Relaxed structures from a DFT study of MoO(NH)(OH) adsorbed on Mo/N-terminated β-Mo2N(001)

They can include metastable forms and reference structures, such as a clean host or a free molecule. Learned potentials proposed many of the starting structures, and made any amorphous part.

A slab (H2Mo73N37O2), relaxed in rev-vdW-DF2 with the first 72 atoms held:
114
Lattice="12.0037 0 0 -3.0009 9.0027 0 0 0 27.5" pbc="T T F"
Mo 1.511 1.5 6
Mo 7.512 1.5 6
Mo -1.49 4.501 6
Mo 4.511 4.501 6
Mo 1.51 7.502 6
Mo 7.512 7.502 6
N 0.01 0 6.094
N 6.012 0 6.094
N 3.011 3.001 6.094
N 9.013 3.001 6.094
N 0.01 6.002 6.094
N 6.012 6.002 6.094
Mo 4.511 1.5 6.189
Mo 10.513 1.5 6.189
Mo 1.511 4.501 6.189
Mo 7.512 4.501 6.189
Mo -1.49 7.502 6.189
Mo 4.511 7.502 6.189
Mo 3.011 0 7.997
Mo 9.013 0 7.997
Mo 0.01 3.001 7.997
Mo 6.012 3.001 7.997
Mo 3.011 6.002 7.997
Mo 9.013 6.002 7.997
N 1.511 1.5 8.091
N 7.512 1.5 8.091
N -1.49 4.501 8.091
N 4.511 4.501 8.091
N 1.51 7.502 8.091
N 7.512 7.502 8.091
Mo 0.01 0 8.185
Mo 6.012 0 8.185
Mo 3.011 3.001 8.185
Mo 9.013 3.001 8.185
Mo 0.01 6.002 8.185
Mo 6.012 6.002 8.185
Mo 4.511 1.5 9.993
Mo 10.513 1.5 9.993
Mo 1.511 4.501 9.993
Mo 7.512 4.501 9.993
Mo -1.49 7.502 9.993
Mo 4.511 7.502 9.993
N 3.011 0 10.088
N 9.013 0 10.088
N 0.01 3.001 10.088
N 6.012 3.001 10.088
N 3.011 6.002 10.088
N 9.013 6.002 10.088
Mo 1.511 1.5 10.182
Mo 7.512 1.5 10.182
Mo -1.49 4.501 10.182
Mo 4.511 4.501 10.182
Mo 1.51 7.502 10.182
Mo 7.512 7.502 10.182
Mo 0.01 0 11.99
Mo 6.012 0 11.99
Mo 3.011 3.001 11.99
Mo 9.013 3.001 11.99
Mo 0.01 6.002 11.99
Mo 6.012 6.002 11.99
N 4.511 1.5 12.084
N 10.513 1.5 12.084
N 1.511 4.501 12.084
N 7.512 4.501 12.084
N -1.49 7.502 12.084
N 4.511 7.502 12.084
Mo 3.011 0 12.178
Mo 9.013 0 12.178
Mo 0.01 3.001 12.178
Mo 6.012 3.001 12.178
Mo 3.011 6.002 12.178
Mo 9.013 6.002 12.178
N 9.012 3.002 14.027
Mo -1.495 4.511 14.028
N 0.022 5.996 14.045
N 5.998 6.005 14.043
N 6.011 0.003 14.072
N 3.013 2.997 14.065
Mo 7.502 7.505 14.056
N -2.986 9 14.055
Mo 1.503 1.463 14.165
Mo 7.536 1.51 14.184
Mo 10.46 1.472 14.244
Mo 4.517 4.502 14.172
Mo 1.568 4.551 14.237
Mo 1.522 7.483 14.168
Mo 4.505 1.494 14.273
Mo 7.512 4.485 14.258
Mo -1.504 7.512 14.262
Mo 4.483 7.476 14.26
Mo 9.035 5.988 15.927
Mo 3.033 0.001 15.995
Mo 9.131 0.019 16.045
Mo 6 2.981 15.988
Mo 5.986 5.937 16.035
Mo 3.019 5.99 15.989
Mo 0.04 6.061 16.041
Mo 11.925 0.097 16.137
Mo -0.054 2.989 16.078
Mo 3 3.012 16.059
Mo 8.999 2.975 16.137
N -1.476 4.56 16.126
N 7.521 7.394 16.123
Mo 3.009 9.001 16.064
N 1.597 1.466 16.319
N 7.494 1.481 16.332
N 4.497 4.479 16.364
N 1.554 7.498 16.359
N 10.603 0.302 17.795
O 9.303 3.035 18.148
Mo 10.91 2.174 18.18
H 7.486 8.569 18.502
H 0.952 3.038 19.458
O 0.085 2.618 19.599

A slab (H2Mo73N37O2), relaxed in rev-vdW-DF2 with the first 72 atoms held:
114
Lattice="12.0037 0 0 -3.0009 9.0027 0 0 0 27.5" pbc="T T F"
Mo 1.511 1.5 6
Mo 7.512 1.5 6
Mo -1.49 4.501 6
Mo 4.511 4.501 6
Mo 1.51 7.502 6
Mo 7.512 7.502 6
N 0.01 0 6.094
N 6.012 0 6.094
N 3.011 3.001 6.094
N 9.013 3.001 6.094
N 0.01 6.002 6.094
N 6.012 6.002 6.094
Mo 4.511 1.5 6.189
Mo 10.513 1.5 6.189
Mo 1.511 4.501 6.189
Mo 7.512 4.501 6.189
Mo -1.49 7.502 6.189
Mo 4.511 7.502 6.189
Mo 3.011 0 7.997
Mo 9.013 0 7.997
Mo 0.01 3.001 7.997
Mo 6.012 3.001 7.997
Mo 3.011 6.002 7.997
Mo 9.013 6.002 7.997
N 1.511 1.5 8.091
N 7.512 1.5 8.091
N -1.49 4.501 8.091
N 4.511 4.501 8.091
N 1.51 7.502 8.091
N 7.512 7.502 8.091
Mo 0.01 0 8.185
Mo 6.012 0 8.185
Mo 3.011 3.001 8.185
Mo 9.013 3.001 8.185
Mo 0.01 6.002 8.185
Mo 6.012 6.002 8.185
Mo 4.511 1.5 9.993
Mo 10.513 1.5 9.993
Mo 1.511 4.501 9.993
Mo 7.512 4.501 9.993
Mo -1.49 7.502 9.993
Mo 4.511 7.502 9.993
N 3.011 0 10.088
N 9.013 0 10.088
N 0.01 3.001 10.088
N 6.012 3.001 10.088
N 3.011 6.002 10.088
N 9.013 6.002 10.088
Mo 1.511 1.5 10.182
Mo 7.512 1.5 10.182
Mo -1.49 4.501 10.182
Mo 4.511 4.501 10.182
Mo 1.51 7.502 10.182
Mo 7.512 7.502 10.182
Mo 0.01 0 11.99
Mo 6.012 0 11.99
Mo 3.011 3.001 11.99
Mo 9.013 3.001 11.99
Mo 0.01 6.002 11.99
Mo 6.012 6.002 11.99
N 4.511 1.5 12.084
N 10.513 1.5 12.084
N 1.511 4.501 12.084
N 7.512 4.501 12.084
N -1.49 7.502 12.084
N 4.511 7.502 12.084
Mo 3.011 0 12.178
Mo 9.013 0 12.178
Mo 0.01 3.001 12.178
Mo 6.012 3.001 12.178
Mo 3.011 6.002 12.178
Mo 9.013 6.002 12.178
N 6.012 0.001 14.05
N 9.005 3.008 14.043
N 5.998 6.017 14.045
N -2.986 8.997 14.043
Mo 1.493 1.487 14.134
Mo 7.514 1.532 14.121
N 3.014 2.997 14.052
Mo 10.504 4.476 14.146
N 0.022 5.99 14.053
Mo 7.533 7.514 14.136
Mo 10.544 1.52 14.249
Mo 4.495 4.513 14.153
Mo 1.516 7.501 14.163
Mo 4.465 7.465 14.241
Mo 4.512 1.499 14.259
Mo 1.539 4.521 14.255
Mo 7.512 4.523 14.252
Mo -1.489 7.486 14.257
Mo 3.017 0.004 15.972
Mo -0.036 2.944 16.024
Mo 3.044 3.02 16.049
Mo 5.99 3.007 15.969
Mo 0.019 6.028 16.044
Mo 3.007 6.01 15.979
Mo 6.011 5.954 16.035
Mo 9.009 5.99 15.969
Mo 2.99 8.994 16.044
Mo 9.016 0.016 16.075
Mo 9.108 2.973 16.142
Mo -0.014 0.079 16.176
N 1.573 1.52 16.248
N 7.441 1.553 16.226
N 7.532 7.437 16.247
N -1.451 4.541 16.27
N 4.495 4.526 16.35
N 1.513 7.504 16.35
Mo 10.427 1.312 18.033
N 9.029 0.053 18.097
O -0.045 0.335 18.224
O 9.282 3.031 18.286
H 6.067 8.25 18.735
H 8.463 2.932 18.803

A slab (H2Mo73N37O2), relaxed in rev-vdW-DF2 with the first 72 atoms held:
114
Lattice="12.0037 0 0 -3.0009 9.0027 0 0 0 27.5" pbc="T T F"
Mo 1.511 1.5 6
Mo 7.512 1.5 6
Mo -1.49 4.501 6
Mo 4.511 4.501 6
Mo 1.51 7.502 6
Mo 7.512 7.502 6
N 0.01 0 6.094
N 6.012 0 6.094
N 3.011 3.001 6.094
N 9.013 3.001 6.094
N 0.01 6.002 6.094
N 6.012 6.002 6.094
Mo 4.511 1.5 6.189
Mo 10.513 1.5 6.189
Mo 1.511 4.501 6.189
Mo 7.512 4.501 6.189
Mo -1.49 7.502 6.189
Mo 4.511 7.502 6.189
Mo 3.011 0 7.997
Mo 9.013 0 7.997
Mo 0.01 3.001 7.997
Mo 6.012 3.001 7.997
Mo 3.011 6.002 7.997
Mo 9.013 6.002 7.997
N 1.511 1.5 8.091
N 7.512 1.5 8.091
N -1.49 4.501 8.091
N 4.511 4.501 8.091
N 1.51 7.502 8.091
N 7.512 7.502 8.091
Mo 0.01 0 8.185
Mo 6.012 0 8.185
Mo 3.011 3.001 8.185
Mo 9.013 3.001 8.185
Mo 0.01 6.002 8.185
Mo 6.012 6.002 8.185
Mo 4.511 1.5 9.993
Mo 10.513 1.5 9.993
Mo 1.511 4.501 9.993
Mo 7.512 4.501 9.993
Mo -1.49 7.502 9.993
Mo 4.511 7.502 9.993
N 3.011 0 10.088
N 9.013 0 10.088
N 0.01 3.001 10.088
N 6.012 3.001 10.088
N 3.011 6.002 10.088
N 9.013 6.002 10.088
Mo 1.511 1.5 10.182
Mo 7.512 1.5 10.182
Mo -1.49 4.501 10.182
Mo 4.511 4.501 10.182
Mo 1.51 7.502 10.182
Mo 7.512 7.502 10.182
Mo 0.01 0 11.99
Mo 6.012 0 11.99
Mo 3.011 3.001 11.99
Mo 9.013 3.001 11.99
Mo 0.01 6.002 11.99
Mo 6.012 6.002 11.99
N 4.511 1.5 12.084
N 10.513 1.5 12.084
N 1.511 4.501 12.084
N 7.512 4.501 12.084
N -1.49 7.502 12.084
N 4.511 7.502 12.084
Mo 3.011 0 12.178
Mo 9.013 0 12.178
Mo 0.01 3.001 12.178
Mo 6.012 3.001 12.178
Mo 3.011 6.002 12.178
Mo 9.013 6.002 12.178
N 3.018 2.996 14.045
N 9.007 3.001 14.048
N 0.006 6.006 14.043
N 6.012 6.001 14.05
N 3.027 8.99 14.043
N -0.002 0.012 14.054
Mo -1.476 4.508 14.106
Mo 4.501 4.482 14.133
Mo 1.494 7.494 14.114
Mo 1.517 1.529 14.152
Mo 4.511 1.482 14.25
Mo 7.528 1.49 14.154
Mo 1.486 4.49 14.249
Mo 4.556 7.534 14.243
Mo 7.508 7.503 14.164
Mo 10.485 1.478 14.252
Mo 7.514 4.504 14.258
Mo -1.489 7.519 14.255
Mo 3.015 0.012 15.965
Mo 6.015 0.039 16.034
Mo 6.033 2.998 15.967
Mo 8.984 2.979 16.047
Mo 0.058 3.066 16.031
Mo 6.046 6.006 16.044
Mo 9.013 6 15.968
Mo 6.019 8.999 15.977
Mo 9.008 8.974 16.046
Mo 2.923 3.014 16.139
Mo 3.004 5.979 16.07
N 4.579 4.458 16.238
N 10.456 4.483 16.214
Mo 0.038 5.93 16.2
N 1.496 7.571 16.226
N 1.471 1.459 16.278
N 7.526 1.477 16.347
N 7.511 7.502 16.351
Mo 1.644 4.695 18.04
O 2.982 5.933 18.075
N 0.067 5.741 18.219
O 2.79 2.994 18.283
H 3.61 3.081 18.802
H -0.438 6.18 18.993

A slab (H2Mo73N37O2), relaxed in rev-vdW-DF2 with the first 72 atoms held:
114
Lattice="12.0037 0 0 -3.0009 9.0027 0 0 0 27.5" pbc="T T F"
Mo 1.511 1.5 6
Mo 7.512 1.5 6
Mo -1.49 4.501 6
Mo 4.511 4.501 6
Mo 1.51 7.502 6
Mo 7.512 7.502 6
N 0.01 0 6.094
N 6.012 0 6.094
N 3.011 3.001 6.094
N 9.013 3.001 6.094
N 0.01 6.002 6.094
N 6.012 6.002 6.094
Mo 4.511 1.5 6.189
Mo 10.513 1.5 6.189
Mo 1.511 4.501 6.189
Mo 7.512 4.501 6.189
Mo -1.49 7.502 6.189
Mo 4.511 7.502 6.189
Mo 3.011 0 7.997
Mo 9.013 0 7.997
Mo 0.01 3.001 7.997
Mo 6.012 3.001 7.997
Mo 3.011 6.002 7.997
Mo 9.013 6.002 7.997
N 1.511 1.5 8.091
N 7.512 1.5 8.091
N -1.49 4.501 8.091
N 4.511 4.501 8.091
N 1.51 7.502 8.091
N 7.512 7.502 8.091
Mo 0.01 0 8.185
Mo 6.012 0 8.185
Mo 3.011 3.001 8.185
Mo 9.013 3.001 8.185
Mo 0.01 6.002 8.185
Mo 6.012 6.002 8.185
Mo 4.511 1.5 9.993
Mo 10.513 1.5 9.993
Mo 1.511 4.501 9.993
Mo 7.512 4.501 9.993
Mo -1.49 7.502 9.993
Mo 4.511 7.502 9.993
N 3.011 0 10.088
N 9.013 0 10.088
N 0.01 3.001 10.088
N 6.012 3.001 10.088
N 3.011 6.002 10.088
N 9.013 6.002 10.088
Mo 1.511 1.5 10.182
Mo 7.512 1.5 10.182
Mo -1.49 4.501 10.182
Mo 4.511 4.501 10.182
Mo 1.51 7.502 10.182
Mo 7.512 7.502 10.182
Mo 0.01 0 11.99
Mo 6.012 0 11.99
Mo 3.011 3.001 11.99
Mo 9.013 3.001 11.99
Mo 0.01 6.002 11.99
Mo 6.012 6.002 11.99
N 4.511 1.5 12.084
N 10.513 1.5 12.084
N 1.511 4.501 12.084
N 7.512 4.501 12.084
N -1.49 7.502 12.084
N 4.511 7.502 12.084
Mo 3.011 0 12.178
Mo 9.013 0 12.178
Mo 0.01 3.001 12.178
Mo 6.012 3.001 12.178
Mo 3.011 6.002 12.178
Mo 9.013 6.002 12.178
N 3.013 2.994 14.033
N 0.009 6.004 14.031
N 9.009 2.999 14.053
Mo -1.476 4.513 14.128
Mo 4.513 4.475 14.084
N 6.013 6 14.052
Mo 1.476 7.507 14.119
N -2.997 9 14.059
N 3.014 9.001 14.054
Mo 1.518 1.521 14.154
Mo 7.518 1.495 14.161
Mo 7.508 7.501 14.169
Mo 4.569 7.557 14.231
Mo 4.489 1.496 14.27
Mo 10.519 1.51 14.269
Mo 1.473 4.466 14.253
Mo 7.505 4.497 14.256
Mo -1.467 7.503 14.272
Mo 6.05 0.028 16.045
Mo -0.027 2.982 15.975
Mo 6.019 3.008 15.964
Mo 8.968 2.995 16.049
Mo 2.991 5.971 16.04
Mo 6.048 6.043 16.049
Mo 8.999 5.989 15.968
Mo -2.98 8.975 16.048
Mo 0.006 8.995 15.976
Mo 6.009 8.992 15.978
Mo 2.927 3.057 16.163
N 4.598 4.491 16.194
N 10.479 4.496 16.238
Mo 0.093 5.914 16.188
N 1.509 7.6 16.248
N 1.479 1.494 16.29
N 7.534 1.49 16.353
N 7.53 7.521 16.355
O 2.682 3.318 18.147
Mo 2.179 5.091 18.183
N 0.313 5.492 18.161
H -0.398 5.215 18.847
H 3.708 6.793 19.286
O 3.102 6.07 19.526

A slab (H2Mo73N37O2), relaxed in rev-vdW-DF2 with the first 72 atoms held:
114
Lattice="12.0037 0 0 -3.0009 9.0027 0 0 0 27.5" pbc="T T F"
Mo 1.511 1.5 6
Mo 7.512 1.5 6
Mo -1.49 4.501 6
Mo 4.511 4.501 6
Mo 1.51 7.502 6
Mo 7.512 7.502 6
N 0.01 0 6.094
N 6.012 0 6.094
N 3.011 3.001 6.094
N 9.013 3.001 6.094
N 0.01 6.002 6.094
N 6.012 6.002 6.094
Mo 4.511 1.5 6.189
Mo 10.513 1.5 6.189
Mo 1.511 4.501 6.189
Mo 7.512 4.501 6.189
Mo -1.49 7.502 6.189
Mo 4.511 7.502 6.189
Mo 3.011 0 7.997
Mo 9.013 0 7.997
Mo 0.01 3.001 7.997
Mo 6.012 3.001 7.997
Mo 3.011 6.002 7.997
Mo 9.013 6.002 7.997
N 1.511 1.5 8.091
N 7.512 1.5 8.091
N -1.49 4.501 8.091
N 4.511 4.501 8.091
N 1.51 7.502 8.091
N 7.512 7.502 8.091
Mo 0.01 0 8.185
Mo 6.012 0 8.185
Mo 3.011 3.001 8.185
Mo 9.013 3.001 8.185
Mo 0.01 6.002 8.185
Mo 6.012 6.002 8.185
Mo 4.511 1.5 9.993
Mo 10.513 1.5 9.993
Mo 1.511 4.501 9.993
Mo 7.512 4.501 9.993
Mo -1.49 7.502 9.993
Mo 4.511 7.502 9.993
N 3.011 0 10.088
N 9.013 0 10.088
N 0.01 3.001 10.088
N 6.012 3.001 10.088
N 3.011 6.002 10.088
N 9.013 6.002 10.088
Mo 1.511 1.5 10.182
Mo 7.512 1.5 10.182
Mo -1.49 4.501 10.182
Mo 4.511 4.501 10.182
Mo 1.51 7.502 10.182
Mo 7.512 7.502 10.182
Mo 0.01 0 11.99
Mo 6.012 0 11.99
Mo 3.011 3.001 11.99
Mo 9.013 3.001 11.99
Mo 0.01 6.002 11.99
Mo 6.012 6.002 11.99
N 4.511 1.5 12.084
N 10.513 1.5 12.084
N 1.511 4.501 12.084
N 7.512 4.501 12.084
N -1.49 7.502 12.084
N 4.511 7.502 12.084
Mo 3.011 0 12.178
Mo 9.013 0 12.178
Mo 0.01 3.001 12.178
Mo 6.012 3.001 12.178
Mo 3.011 6.002 12.178
Mo 9.013 6.002 12.178
N 3.005 2.999 14.04
N 9.007 2.999 14.048
N 6.022 5.987 14.048
N -2.995 8.999 14.049
N 3.016 8.992 14.043
Mo 1.526 1.503 14.109
Mo 7.495 1.484 14.148
N 0.001 6.005 14.053
Mo 1.517 7.525 14.143
Mo -1.496 4.512 14.155
Mo 4.484 4.488 14.156
Mo 7.576 4.553 14.232
Mo 7.525 7.499 14.157
Mo 4.481 1.47 14.255
Mo 10.509 1.5 14.253
Mo 1.534 4.518 14.265
Mo -1.502 7.495 14.261
Mo 4.509 7.489 14.262
Mo 3.014 0.026 15.997
Mo 9.025 0.007 15.977
Mo 0.002 2.996 15.959
Mo 9.084 3.008 16.043
Mo 0.012 5.965 16.042
Mo 3.007 6.008 15.978
Mo 6.019 6.038 16.037
Mo 9.012 5.992 15.979
Mo 8.968 8.986 16.047
Mo 6.029 3.01 16.05
Mo 5.919 0.03 16.166
N 1.461 1.488 16.21
Mo 3.066 2.919 16.188
N 7.584 1.493 16.258
N -1.482 4.513 16.348
N 4.502 4.58 16.277
N 1.471 7.474 16.264
N 7.518 7.485 16.347
Mo 4.814 1.743 18.04
O 5.62 0.128 18.236
O 6.168 3.23 18.17
N 3.098 2.501 18.252
H 7.035 2.994 18.554
H 2.275 2.331 18.837
